Relaxed structures: Pnma Sr2Si(001) on P3221 SiO2(10-10)

2 cells of Sr2Si(001) on 3 of SiO2(10-10), with [010] along [1-210]; the film is strained by −0.2% and −4.8% in the plane and +2.0% along its normal. The learned potential PET-MAD placed the film on the substrate, for up to three pairs of terminations. DFT then relaxed up to 6 Å on each side of the interface, with the rest of the substrate held and the rest of the film rigid, and the same atoms of each slab alone.

The interface (90 O, 65 Si and 40 Sr atoms), relaxed in r2SCAN+rVV10:
195
Lattice="4.874 0 0 0 16.1483 0 0 0 57.6" pbc="T T F"
O 0.984 3.945 6.52
O 0.984 9.328 6.52
O 0.984 14.711 6.52
O 2.753 0.761 6.759
O 2.753 6.143 6.759
O 2.753 11.526 6.759
Si 1.468 5.165 7.309
Si 1.468 10.547 7.309
Si 1.468 15.93 7.309
Si 3.839 1.584 7.527
Si 3.839 6.967 7.527
Si 3.839 12.349 7.527
O 0.406 1.032 7.616
O 0.406 6.415 7.616
O 0.406 11.797 7.616
O 3.558 2.802 8.472
O 3.558 8.185 8.472
O 3.558 13.568 8.472
O 1.97 4.863 8.874
O 1.97 10.246 8.874
O 1.97 15.629 8.874
Si 2.636 3.586 9.569
Si 2.636 8.969 9.569
Si 2.636 14.352 9.569
O 1.626 2.469 10.144
O 1.626 7.852 10.144
O 1.626 13.235 10.144
O 3.572 4.16 10.755
O 3.572 9.543 10.755
O 3.572 14.926 10.755
O 4.532 1.18 11.278
O 4.532 6.563 11.278
O 4.532 11.946 11.278
Si 1.129 1.802 11.524
Si 1.129 7.185 11.524
Si 1.129 12.568 11.524
Si 3.569 0 11.824
Si 3.569 5.383 11.824
Si 3.569 10.765 11.824
O 2.092 0.604 12.05
O 2.092 5.987 12.05
O 2.092 11.37 12.05
O 1.107 2.984 12.618
O 1.107 8.367 12.618
O 1.107 13.75 12.618
O 4.112 4.779 13.216
O 4.112 10.161 13.216
O 4.112 15.544 13.216
Si 0.173 3.588 13.785
Si 0.173 8.971 13.785
Si 0.173 14.354 13.785
O 4.112 2.398 14.353
O 4.112 7.781 14.353
O 4.112 13.164 14.353
O 1.107 4.193 14.951
O 1.107 9.575 14.951
O 1.107 14.958 14.951
O 2.092 1.19 15.519
O 2.092 6.573 15.519
O 2.092 11.956 15.519
Si 3.569 1.794 15.745
Si 3.569 7.177 15.745
Si 3.569 12.56 15.745
Si 1.132 0 16.045
Si 1.132 5.383 16.045
Si 1.132 10.765 16.045
O 4.529 0.604 16.271
O 4.529 5.987 16.271
O 4.529 11.37 16.271
O 3.544 2.984 16.84
O 3.544 8.367 16.84
O 3.544 13.75 16.84
O 1.675 4.779 17.438
O 1.675 10.161 17.438
O 1.675 15.544 17.438
Si 2.61 3.588 18.006
Si 2.61 8.971 18.006
Si 2.61 14.354 18.006
O 1.675 2.398 18.574
O 1.675 7.781 18.574
O 1.675 13.164 18.574
O 3.544 4.193 19.172
O 3.544 9.575 19.172
O 3.544 14.958 19.172
O 4.529 1.19 19.74
O 4.529 6.573 19.74
O 4.529 11.956 19.74
Si 1.132 1.794 19.966
Si 1.132 7.177 19.966
Si 1.132 12.56 19.966
Si 3.569 0 20.266
Si 3.569 5.383 20.266
Si 3.569 10.765 20.266
O 2.092 0.604 20.492
O 2.092 5.987 20.492
O 2.092 11.37 20.492
O 1.107 2.984 21.061
O 1.107 8.367 21.061
O 1.107 13.75 21.061
O 4.124 4.755 21.648
O 4.137 15.553 21.646
O 4.169 10.227 21.654
Si 0.162 3.554 22.228
Si 0.299 9.113 22.24
Si 0.371 14.551 22.258
O 4.159 2.411 22.954
O 4.241 8.089 23.055
O 1.414 15.422 23.138
O 1.378 9.781 23.223
O 4.522 13.545 23.266
O 1.15 4.097 23.361
O 2.56 6.199 23.58
O 2.567 12.053 23.849
Si 3.728 7.109 24.204
Si 1.446 5.307 24.334
Si 1.585 10.893 24.372
O 2.426 1.296 24.474
Si 3.872 1.988 24.504
Si 3.93 12.679 24.477
Si 1.434 0.04 24.553
O 0.143 6.231 24.694
O 0.144 11.504 24.822
O 0.016 0.774 24.954
O 3.972 3.236 25.531
O 3.07 7.789 25.511
O 2.241 10.236 25.684
O 1.935 4.839 25.783
O 3.649 13.494 25.822
O 1.725 15.233 25.82
Si 3.274 9.147 26.537
Si 2.972 3.932 26.767
Si 2.569 14.173 26.908
Sr 1.037 6.821 27.133
O 2.218 2.623 27.324
O 1.546 13.03 27.41
Sr 0.781 0.782 27.51
Sr 0.764 10.834 27.641
O 2.233 8.857 27.785
Si 3.499 5.388 28.583
Si 3.293 15.329 28.776
Sr 3.188 2.367 29.518
Sr 0.896 13.569 29.759
Sr 3.095 8.609 30.067
Sr 0.91 5.134 30.613
Si 0.684 10.449 30.991
Si 0.798 2.003 31.328
Sr 3.258 15.772 31.792
Sr 3.191 11.724 32.82
Sr 3.25 3.614 33.137
Si 0.789 5.741 33.722
Si 0.789 13.815 33.722
Sr 0.789 0.902 34.049
Sr 0.789 8.976 34.049
Sr 3.227 6.505 35.523
Sr 3.227 14.579 35.523
Si 3.226 1.671 35.849
Si 3.226 9.745 35.849
Sr 0.791 3.848 36.495
Sr 0.791 11.922 36.495
Sr 0.794 7.883 37.952
Sr 0.794 15.957 37.952
Si 3.229 5.707 38.597
Si 3.229 13.781 38.597
Sr 3.229 2.473 38.922
Sr 3.229 10.547 38.922
Sr 0.791 4.943 40.402
Sr 0.791 13.017 40.402
Si 0.791 1.703 40.726
Si 0.791 9.777 40.726
Sr 3.228 7.6 41.374
Sr 3.228 15.674 41.374
Sr 3.225 3.564 42.827
Sr 3.225 11.638 42.827
Si 0.789 5.741 43.475
Si 0.789 13.815 43.475
Sr 0.789 0.902 43.802
Sr 0.789 8.976 43.802
Sr 3.227 6.505 45.275
Sr 3.227 14.579 45.275
Si 3.226 1.671 45.601
Si 3.226 9.745 45.601
Sr 0.794 3.822 46.276
Sr 0.794 11.896 46.276
Sr 0.795 7.809 47.741
Sr 0.795 15.884 47.741
Si 3.228 5.72 48.472
Si 3.228 13.794 48.472
Sr 3.228 2.549 48.606
Sr 3.228 10.623 48.606
Si 0.789 1.645 50.248
Si 0.789 9.719 50.248
Sr 0.789 4.761 50.352
Sr 0.789 12.835 50.352
Sr 3.227 8.059 51.063
Sr 3.227 16.133 51.063

The strained slab of Pnma Sr2Si(001) alone (20 Si and 40 Sr atoms), relaxed in r2SCAN+rVV10:
60
Lattice="4.874 0 0 0 16.1483 0 0 0 35.84" pbc="T T F"
Sr 0.759 7.568 6.51
Sr 0.759 15.641 6.51
Sr 3.196 2.764 7.261
Si 3.196 5.913 7.323
Sr 3.196 10.836 7.262
Si 3.196 13.986 7.323
Sr 0.759 4.994 8.979
Sr 0.759 13.067 8.979
Si 0.758 1.82 9.116
Si 0.758 9.893 9.117
Sr 3.196 7.776 9.851
Sr 3.196 15.85 9.85
Sr 3.198 3.707 11.331
Sr 3.198 11.782 11.332
Si 0.76 5.879 11.978
Si 0.76 13.953 11.978
Sr 0.76 1.039 12.305
Sr 0.76 9.114 12.305
Sr 3.198 6.643 13.779
Sr 3.198 14.717 13.779
Si 3.197 1.809 14.105
Si 3.197 9.883 14.105
Sr 0.762 3.986 14.752
Sr 0.762 12.06 14.752
Sr 0.765 8.021 16.208
Sr 0.765 16.095 16.208
Si 3.2 5.845 16.853
Si 3.2 13.919 16.853
Sr 3.2 2.611 17.178
Sr 3.2 10.685 17.178
Sr 0.762 5.081 18.658
Sr 0.762 13.155 18.658
Si 0.762 1.841 18.982
Si 0.762 9.915 18.982
Sr 3.198 7.738 19.63
Sr 3.198 15.812 19.63
Sr 3.196 3.702 21.083
Sr 3.196 11.776 21.083
Si 0.76 5.879 21.731
Si 0.76 13.953 21.731
Sr 0.76 1.039 22.058
Sr 0.76 9.114 22.058
Sr 3.198 6.643 23.532
Sr 3.198 14.717 23.532
Si 3.197 1.809 23.857
Si 3.197 9.883 23.857
Sr 0.765 3.96 24.532
Sr 0.765 12.034 24.532
Sr 0.765 7.947 25.997
Sr 0.765 16.021 25.997
Si 3.199 5.857 26.728
Si 3.199 13.931 26.728
Sr 3.199 2.686 26.862
Sr 3.199 10.76 26.862
Si 0.76 1.782 28.504
Si 0.76 9.856 28.504
Sr 0.76 4.899 28.608
Sr 0.76 12.973 28.608
Sr 3.198 0.123 29.319
Sr 3.198 8.197 29.319

The interface (90 O, 65 Si and 40 Sr atoms), relaxed in r2SCAN+rVV10:
195
Lattice="4.874 0 0 0 16.1483 0 0 0 60.48" pbc="T T F"
O 4.473 4.505 7.782
O 4.473 9.888 7.782
O 4.473 15.271 7.782
Si 4.843 3.753 9.033
Si 4.843 9.136 9.033
Si 4.843 14.519 9.033
O 4.135 2.419 9.575
O 4.135 7.802 9.575
O 4.135 13.184 9.575
O 1.075 4.196 10.129
O 1.075 9.578 10.129
O 1.075 14.961 10.129
O 2.128 1.178 10.719
O 2.128 6.56 10.719
O 2.128 11.943 10.719
Si 3.595 1.794 10.965
Si 3.595 7.177 10.965
Si 3.595 12.559 10.965
Si 1.16 5.38 11.241
Si 1.16 10.763 11.241
Si 1.16 16.146 11.241
O 4.555 0.599 11.472
O 4.555 5.982 11.472
O 4.555 11.364 11.472
O 3.562 2.972 12.067
O 3.562 8.355 12.067
O 3.562 13.738 12.067
O 1.696 4.76 12.624
O 1.696 10.143 12.624
O 1.696 15.526 12.624
Si 2.619 3.579 13.228
Si 2.619 8.961 13.228
Si 2.619 14.344 13.228
O 1.676 2.396 13.792
O 1.676 7.778 13.792
O 1.676 13.161 13.792
O 3.544 4.193 14.393
O 3.544 9.575 14.393
O 3.544 14.958 14.393
O 4.529 1.19 14.961
O 4.529 6.573 14.961
O 4.529 11.956 14.961
Si 1.132 1.794 15.187
Si 1.132 7.177 15.187
Si 1.132 12.56 15.187
Si 3.569 0 15.487
Si 3.569 5.383 15.487
Si 3.569 10.765 15.487
O 2.092 0.604 15.713
O 2.092 5.987 15.713
O 2.092 11.37 15.713
O 1.107 2.984 16.281
O 1.107 8.367 16.281
O 1.107 13.75 16.281
O 4.112 4.779 16.879
O 4.112 10.161 16.879
O 4.112 15.544 16.879
Si 0.173 3.588 17.447
Si 0.173 8.971 17.447
Si 0.173 14.354 17.447
O 4.112 2.398 18.016
O 4.112 7.781 18.016
O 4.112 13.164 18.016
O 1.107 4.193 18.614
O 1.107 9.575 18.614
O 1.107 14.958 18.614
O 2.092 1.19 19.182
O 2.092 6.573 19.182
O 2.092 11.956 19.182
Si 3.569 1.794 19.408
Si 3.569 7.177 19.408
Si 3.569 12.56 19.408
Si 1.132 0 19.708
Si 1.132 5.383 19.708
Si 1.132 10.765 19.708
O 4.529 0.604 19.934
O 4.529 5.987 19.934
O 4.529 11.37 19.934
O 3.544 2.984 20.502
O 3.544 8.367 20.502
O 3.544 13.75 20.502
O 1.675 4.779 21.1
O 1.675 10.161 21.1
O 1.675 15.544 21.1
Si 2.61 3.588 21.668
Si 2.61 8.971 21.668
Si 2.61 14.354 21.668
O 1.675 2.398 22.237
O 1.675 7.781 22.237
O 1.675 13.164 22.237
O 3.544 4.193 22.834
O 3.544 9.575 22.834
O 3.544 14.958 22.834
O 4.529 1.19 23.403
O 4.529 6.573 23.403
O 4.529 11.956 23.403
Si 1.132 1.794 23.629
Si 1.132 7.177 23.629
Si 1.132 12.56 23.629
Si 3.561 5.405 23.898
Si 3.575 10.776 23.908
Si 3.59 16.118 23.961
O 2.067 5.951 24.084
O 2.099 11.368 24.127
O 2.117 0.614 24.17
O 1.112 8.416 24.651
O 1.002 2.92 24.803
O 1.069 13.618 24.88
O 4.128 4.854 25.291
O 4.256 10.311 25.28
O 4.075 15.366 25.329
O 3.731 7.842 25.809
Si 0.058 8.933 25.757
Si 0.011 3.58 25.905
Si 0.133 14.227 26.051
O 3.718 2.558 26.372
O 1.683 6.457 26.758
O 4.143 13.107 26.911
Si 3.051 7.234 27.12
O 0.775 9.101 27.154
O 1.042 15.001 27.217
O 0.774 4.095 27.255
O 1.612 1.463 27.531
Si 3.189 1.886 27.738
O 2.998 10.657 27.651
O 4.033 0.478 27.798
O 4.107 6.175 27.812
Si 0.829 5.666 27.925
Si 4.069 11.788 28.027
Si 0.752 0.214 28.175
O 2.797 8.295 28.308
Si 1.734 9.764 28.325
O 0.717 11.3 28.305
O 3.377 2.696 29.113
Sr 3.235 14.665 29.058
O 3.59 12.446 29.437
Sr 0.963 3.324 29.716
Sr 3.499 6.803 30.124
Si 0.94 16.082 30.44
Sr 1.08 12.269 30.56
Si 1.137 9.051 30.657
Sr 3.414 1.529 31.733
Sr 3.553 9.905 32.292
Si 3.542 4.644 32.657
Si 3.485 12.911 32.886
Sr 1.109 6.969 33.086
Sr 1.033 15.031 33.272
Sr 1.059 3.065 34.516
Sr 1.081 11.175 34.65
Si 3.508 0.911 35.351
Si 3.508 8.985 35.351
Sr 3.508 5.75 35.677
Sr 3.508 13.825 35.677
Sr 1.072 0.147 37.151
Sr 1.072 8.221 37.151
Si 1.071 4.981 37.477
Si 1.071 13.055 37.477
Sr 3.51 2.804 38.124
Sr 3.51 10.878 38.124
Sr 3.513 6.843 39.58
Sr 3.513 14.918 39.58
Si 1.074 0.945 40.225
Si 1.074 9.019 40.225
Sr 1.074 4.179 40.55
Sr 1.074 12.253 40.55
Sr 3.51 1.709 42.03
Sr 3.51 9.783 42.03
Si 3.51 4.949 42.354
Si 3.51 13.023 42.354
Sr 1.073 7.126 43.002
Sr 1.073 15.2 43.002
Sr 1.07 3.088 44.455
Sr 1.07 11.162 44.455
Si 3.508 0.911 45.103
Si 3.508 8.985 45.103
Sr 3.508 5.75 45.43
Sr 3.508 13.825 45.43
Sr 1.072 0.147 46.904
Sr 1.072 8.221 46.904
Si 1.071 4.981 47.23
Si 1.071 13.055 47.23
Sr 3.513 2.83 47.904
Sr 3.513 10.904 47.904
Sr 3.513 6.917 49.369
Sr 3.513 14.991 49.369
Si 1.073 0.932 50.1
Si 1.073 9.007 50.1
Sr 1.073 4.104 50.235
Sr 1.073 12.178 50.235
Si 3.508 5.007 51.876
Si 3.508 13.082 51.876
Sr 3.508 1.891 51.98
Sr 3.508 9.965 51.98
Sr 1.072 6.667 52.692
Sr 1.072 14.741 52.692
